Relaxed structures from a DFT study of these cases:
- Au (Fm-3m)
- pseudomorphic Au on Rh(110)

They can include metastable forms and reference structures, such as a clean host or a free molecule. Learned potentials proposed many of the starting structures, and made any amorphous part.

Whole layers (AuRh11, net moment 1.5 μB), relaxed in r2SCAN+rVV10 with the first 3 atoms held:
12
Lattice="2.6787 0 0 0 3.7882 0 0 0 35.4" pbc="T T F"
Rh 0 0 2
Rh 1.339 1.894 3.339
Rh 0 0 4.679
Rh 1.339 1.894 6.033
Rh 0 0 7.346
Rh 1.339 1.894 8.696
Rh 0 0 10.031
Rh 1.339 1.894 11.357
Rh 0 0 12.697
Rh 1.339 1.894 14.033
Rh 0 0 15.357
Au 1.339 1.894 16.886

Whole layers (AuRh11), relaxed in PBEsol with the first 3 atoms held:
12
Lattice="2.673 0 0 0 3.7802 0 0 0 35.3253" pbc="T T F"
Rh 0 0 1.996
Rh 1.337 1.89 3.332
Rh 0 0 4.669
Rh 1.337 1.89 6.016
Rh 0 0 7.326
Rh 1.337 1.89 8.673
Rh 0 0 10.005
Rh 1.337 1.89 11.332
Rh 0 0 12.669
Rh 1.337 1.89 13.998
Rh 0 0 15.321
Au 1.337 1.89 16.824

Whole layers (AuRh11), relaxed in rev-vdW-DF2 with the first 3 atoms held:
12
Lattice="2.6953 0 0 0 3.8117 0 0 0 35.6195" pbc="T T F"
Rh 0 0 2.012
Rh 1.348 1.906 3.36
Rh 0 0 4.708
Rh 1.348 1.906 6.068
Rh 0 0 7.388
Rh 1.348 1.906 8.746
Rh 0 0 10.089
Rh 1.348 1.906 11.427
Rh 0 0 12.774
Rh 1.348 1.906 14.118
Rh 0 0 15.448
Au 1.348 1.906 16.991

Whole layers (AuRh11), relaxed in RPBE with the first 3 atoms held:
12
Lattice="2.725 0 0 0 3.8538 0 0 0 36.0131" pbc="T T F"
Rh 0 0 2.035
Rh 1.363 1.927 3.397
Rh 0 0 4.76
Rh 1.363 1.927 6.137
Rh 0 0 7.469
Rh 1.363 1.927 8.842
Rh 0 0 10.201
Rh 1.363 1.927 11.552
Rh 0 0 12.914
Rh 1.363 1.927 14.274
Rh 0 0 15.615
Au 1.363 1.927 17.192

Whole layers (Au2Rh11), relaxed in PBEsol with the first 3 atoms held:
13
Lattice="2.673 0 0 0 3.7802 0 0 0 35.3253" pbc="T T F"
Rh 0 0 1.996
Rh 1.337 1.89 3.332
Rh 0 0 4.669
Rh 1.337 1.89 6.021
Rh 0.001 0 7.322
Rh 1.338 1.89 8.672
Rh 0.001 0 10.013
Rh 1.338 1.89 11.325
Rh 0.002 0 12.677
Rh 1.339 1.89 14.004
Rh 0.002 0 15.296
Au 1.338 1.89 16.861
Au 0.002 0 18.425

Whole layers (Au2Rh11), relaxed in rev-vdW-DF2 with the first 3 atoms held:
13
Lattice="2.6953 0 0 0 3.8117 0 0 0 35.6195" pbc="T T F"
Rh 0 0 2.012
Rh 1.348 1.906 3.36
Rh 0 0 4.708
Rh 1.348 1.906 6.072
Rh 0.001 0 7.384
Rh 1.35 1.906 8.745
Rh 0.003 0 10.098
Rh 1.351 1.906 11.419
Rh 0.004 0 12.783
Rh 1.352 1.906 14.122
Rh 0.004 0 15.425
Au 1.351 1.906 17.015
Au 0.004 0 18.633

Whole layers (Au2Rh11), relaxed in RPBE with the first 3 atoms held:
13
Lattice="2.725 0 0 0 3.8538 0 0 0 36.0131" pbc="T T F"
Rh 0 0 2.035
Rh 1.363 1.927 3.397
Rh 0 0 4.76
Rh 1.362 1.927 6.141
Rh 2.724 0 7.464
Rh 1.361 1.927 8.84
Rh 2.723 0 10.209
Rh 1.36 1.927 11.543
Rh 2.722 0 12.924
Rh 1.359 1.927 14.277
Rh 2.722 0 15.59
Au 1.36 1.927 17.215
Au 2.723 0 18.871

Whole layers (Au2Rh11, net moment 1.4 μB), relaxed in r2SCAN+rVV10 with the first 3 atoms held:
13
Lattice="2.6787 0 0 0 3.7882 0 0 0 35.4" pbc="T T F"
Rh 0 0 2
Rh 1.339 1.894 3.339
Rh 0 0 4.679
Rh 1.339 1.894 6.037
Rh 0 0 7.344
Rh 1.339 1.894 8.693
Rh 0 0 10.04
Rh 1.339 1.894 11.352
Rh 0 0 12.702
Rh 1.339 1.894 14.039
Rh 0 0 15.336
Au 1.339 1.894 16.891
Au 1.339 0 18.825

Whole layers (Au2Rh11, net moment 1.5 μB), relaxed in r2SCAN+rVV10 with the first 3 atoms held:
13
Lattice="2.6787 0 0 0 3.7882 0 0 0 35.4" pbc="T T F"
Rh 0 0 2
Rh 1.339 1.894 3.339
Rh 0 0 4.679
Rh 1.339 1.894 6.035
Rh 0 0 7.342
Rh 1.339 1.894 8.696
Rh 0 0 10.033
Rh 1.339 1.894 11.355
Rh 0 0 12.704
Rh 1.339 1.894 14.059
Rh 0 0 15.303
Au 0 1.894 17.172
Au 1.339 0 18.767

Whole layers (Au2Rh11, net moment 1.5 μB), relaxed in r2SCAN+rVV10 with the first 3 atoms held:
13
Lattice="2.6787 0 0 0 3.7882 0 0 0 35.4" pbc="T T F"
Rh 0 0 2
Rh 1.339 1.894 3.339
Rh 0 0 4.679
Rh 1.339 1.894 6.036
Rh 0 0 7.344
Rh 1.339 1.894 8.696
Rh 0 0 10.034
Rh 1.339 1.894 11.357
Rh 0 0 12.7
Rh 1.339 1.894 14.063
Rh 0 0 15.306
Au 0 1.894 17.149
Au 0 0 19.082

Whole layers (Au2Rh11, net moment 1.4 μB), relaxed in r2SCAN+rVV10 with the first 3 atoms held:
13
Lattice="2.6787 0 0 0 3.7882 0 0 0 35.4" pbc="T T F"
Rh 0 0 2
Rh 1.339 1.894 3.339
Rh 0 0 4.679
Rh 1.339 1.894 6.037
Rh 0 0 7.341
Rh 1.34 1.894 8.694
Rh 0 0 10.039
Rh 1.34 1.894 11.349
Rh 0.001 3.788 12.707
Rh 1.34 1.894 14.037
Rh 0.001 0 15.331
Au 1.341 1.894 16.912
Au 0.001 3.788 18.507

Whole layers (Au3Rh11), relaxed in PBEsol with the first 3 atoms held:
14
Lattice="2.673 0 0 0 3.7802 0 0 0 35.3253" pbc="T T F"
Rh 0 0 1.996
Rh 1.337 1.89 3.332
Rh 0 0 4.669
Rh 1.336 1.89 6.016
Rh 2.673 0 7.323
Rh 1.336 1.89 8.673
Rh 2.672 0 10.007
Rh 1.336 1.89 11.328
Rh 2.672 0 12.676
Rh 1.336 1.89 13.999
Rh 2.672 0 15.31
Au 1.336 1.89 16.848
Au 2.672 0 18.525
Au 1.336 1.89 20.108

Whole layers (Au3Rh11), relaxed in rev-vdW-DF2 with the first 3 atoms held:
14
Lattice="2.6953 0 0 0 3.8117 0 0 0 35.6195" pbc="T T F"
Rh 0 0 2.012
Rh 1.348 1.906 3.36
Rh 0 0 4.708
Rh 1.348 1.906 6.068
Rh 0 0 7.384
Rh 1.348 1.906 8.745
Rh 0 0 10.09
Rh 1.348 1.906 11.42
Rh 0 0 12.78
Rh 1.348 1.906 14.115
Rh 0 0 15.434
Au 1.348 1.906 16.999
Au 0 0 18.71
Au 1.348 1.906 20.348

Whole layers (Au3Rh11), relaxed in RPBE with the first 3 atoms held:
14
Lattice="2.725 0 0 0 3.8538 0 0 0 36.0131" pbc="T T F"
Rh 0 0 2.035
Rh 1.363 1.927 3.397
Rh 0 0 4.76
Rh 1.363 1.927 6.137
Rh 0 0 7.465
Rh 1.362 1.927 8.842
Rh 0 0 10.204
Rh 1.362 1.927 11.546
Rh 0 0 12.922
Rh 1.362 1.927 14.274
Rh 0 0 15.602
Au 1.363 1.927 17.201
Au 0 0 18.962
Au 1.363 1.927 20.639

Whole layers (Au3Rh11, net moment 1.5 μB), relaxed in r2SCAN+rVV10 with the first 3 atoms held:
14
Lattice="2.6787 0 0 0 3.7882 0 0 0 35.4" pbc="T T F"
Rh 0 0 2
Rh 1.339 1.894 3.339
Rh 0 0 4.679
Rh 1.339 1.894 6.033
Rh 0 0 7.34
Rh 1.339 1.894 8.695
Rh 0 0 10.034
Rh 1.339 1.894 11.348
Rh 0 0 12.702
Rh 1.339 1.894 14.032
Rh 0 0 15.334
Au 1.339 1.894 16.885
Au 1.339 0 18.819
Au 1.339 1.894 20.741

Whole layers (Au3Rh11, net moment 1.5 μB), relaxed in r2SCAN+rVV10 with the first 3 atoms held:
14
Lattice="2.6787 0 0 0 3.7882 0 0 0 35.4" pbc="T T F"
Rh 0 0 2
Rh 1.339 1.894 3.339
Rh 0 0 4.679
Rh 1.339 1.894 6.033
Rh 0 0 7.342
Rh 1.339 1.894 8.696
Rh 0 0 10.033
Rh 1.34 1.894 11.351
Rh 0 0 12.704
Rh 1.34 1.894 14.032
Rh 0 0 15.342
Au 1.34 1.894 16.897
Au 0 0 18.594
Au 1.34 1.894 20.209

Whole layers (Au3Rh11, net moment 1.5 μB), relaxed in r2SCAN+rVV10 with the first 3 atoms held:
14
Lattice="2.6787 0 0 0 3.7882 0 0 0 35.4" pbc="T T F"
Rh 0 0 2
Rh 1.339 1.894 3.339
Rh 0 0 4.679
Rh 1.339 1.894 6.035
Rh 0 0 7.338
Rh 1.339 1.894 8.697
Rh 0 0 10.031
Rh 1.339 1.894 11.35
Rh 0 0 12.7
Rh 1.339 1.894 14.065
Rh 0 0 15.302
Au 0 1.894 17.166
Au 1.339 0 18.82
Au 1.339 1.894 20.768

Whole layers (Au3Rh11, net moment 1.5 μB), relaxed in r2SCAN+rVV10 with the first 3 atoms held:
14
Lattice="2.6787 0 0 0 3.7882 0 0 0 35.4" pbc="T T F"
Rh 0 0 2
Rh 1.339 1.894 3.339
Rh 0 0 4.679
Rh 1.339 1.894 6.035
Rh 0 0 7.339
Rh 1.339 1.894 8.697
Rh 0 0 10.031
Rh 1.339 1.894 11.351
Rh 0 0 12.698
Rh 1.339 1.894 14.07
Rh 0 0 15.3
Au 0 1.894 17.146
Au 0 0 19.104
Au 1.339 1.894 20.703

Whole layers (Au3Rh11, net moment 1.4 μB), relaxed in r2SCAN+rVV10 with the first 3 atoms held:
14
Lattice="2.6787 0 0 0 3.7882 0 0 0 35.4" pbc="T T F"
Rh 0 0 2
Rh 1.339 1.894 3.339
Rh 0 0 4.679
Rh 1.339 1.894 6.035
Rh 0 0 7.339
Rh 1.339 1.894 8.697
Rh 0 0 10.031
Rh 1.339 1.894 11.352
Rh 0 0 12.699
Rh 1.339 1.894 14.068
Rh 0 0 15.3
Au 0 1.894 17.138
Au 0 0 19.06
Au 0 1.894 20.991

Whole layers (AuRh11, net moment 2.9 μB), relaxed in r2SCAN+rVV10 with the first 3 atoms held:
12
Lattice="2.6787 0 0 0 3.7882 0 0 0 35.4" pbc="T T F"
Rh 0 0 2
Rh 1.339 1.894 3.339
Rh 0 0 4.679
Rh 1.339 1.894 6.027
Rh 0 0 7.35
Rh 1.339 1.894 8.685
Rh 0 0 10.02
Rh 1.339 1.894 11.372
Rh 0 0 12.686
Rh 1.339 1.894 14.024
Au 0 0 15.54
Rh 1.339 1.894 16.885

Whole layers (AuRh11), relaxed in PBEsol with the first 3 atoms held:
12
Lattice="2.673 0 0 0 3.7802 0 0 0 35.3253" pbc="T T F"
Rh 0 0 1.996
Rh 1.337 1.89 3.332
Rh 0 0 4.669
Rh 1.337 1.89 6.012
Rh 0 0 7.331
Rh 1.337 1.89 8.664
Rh 0 0 9.997
Rh 1.337 1.89 11.348
Rh 0 0 12.657
Rh 1.337 1.89 13.992
Au 0 0 15.487
Rh 1.337 1.89 16.788

Whole layers (AuRh11, net moment 0.4 μB), relaxed in rev-vdW-DF2 with the first 3 atoms held:
12
Lattice="2.6953 0 0 0 3.8117 0 0 0 35.6195" pbc="T T F"
Rh 0 0 2.012
Rh 1.348 1.906 3.36
Rh 0 0 4.708
Rh 1.348 1.906 6.064
Rh 0 0 7.393
Rh 1.348 1.906 8.737
Rh 0 0 10.081
Rh 1.348 1.906 11.443
Rh 0 0 12.764
Rh 1.348 1.906 14.109
Au 0 0 15.626
Rh 1.348 1.906 16.959

Whole layers (AuRh11, net moment 1 μB), relaxed in RPBE with the first 3 atoms held:
12
Lattice="2.725 0 0 0 3.8538 0 0 0 36.0131" pbc="T T F"
Rh 0 0 2.035
Rh 1.363 1.927 3.397
Rh 0 0 4.76
Rh 1.363 1.927 6.132
Rh 0 0 7.475
Rh 1.363 1.927 8.832
Rh 0 0 10.192
Rh 1.363 1.927 11.57
Rh 0 0 12.904
Rh 1.363 1.927 14.264
Au 0 0 15.81
Rh 1.363 1.927 17.166
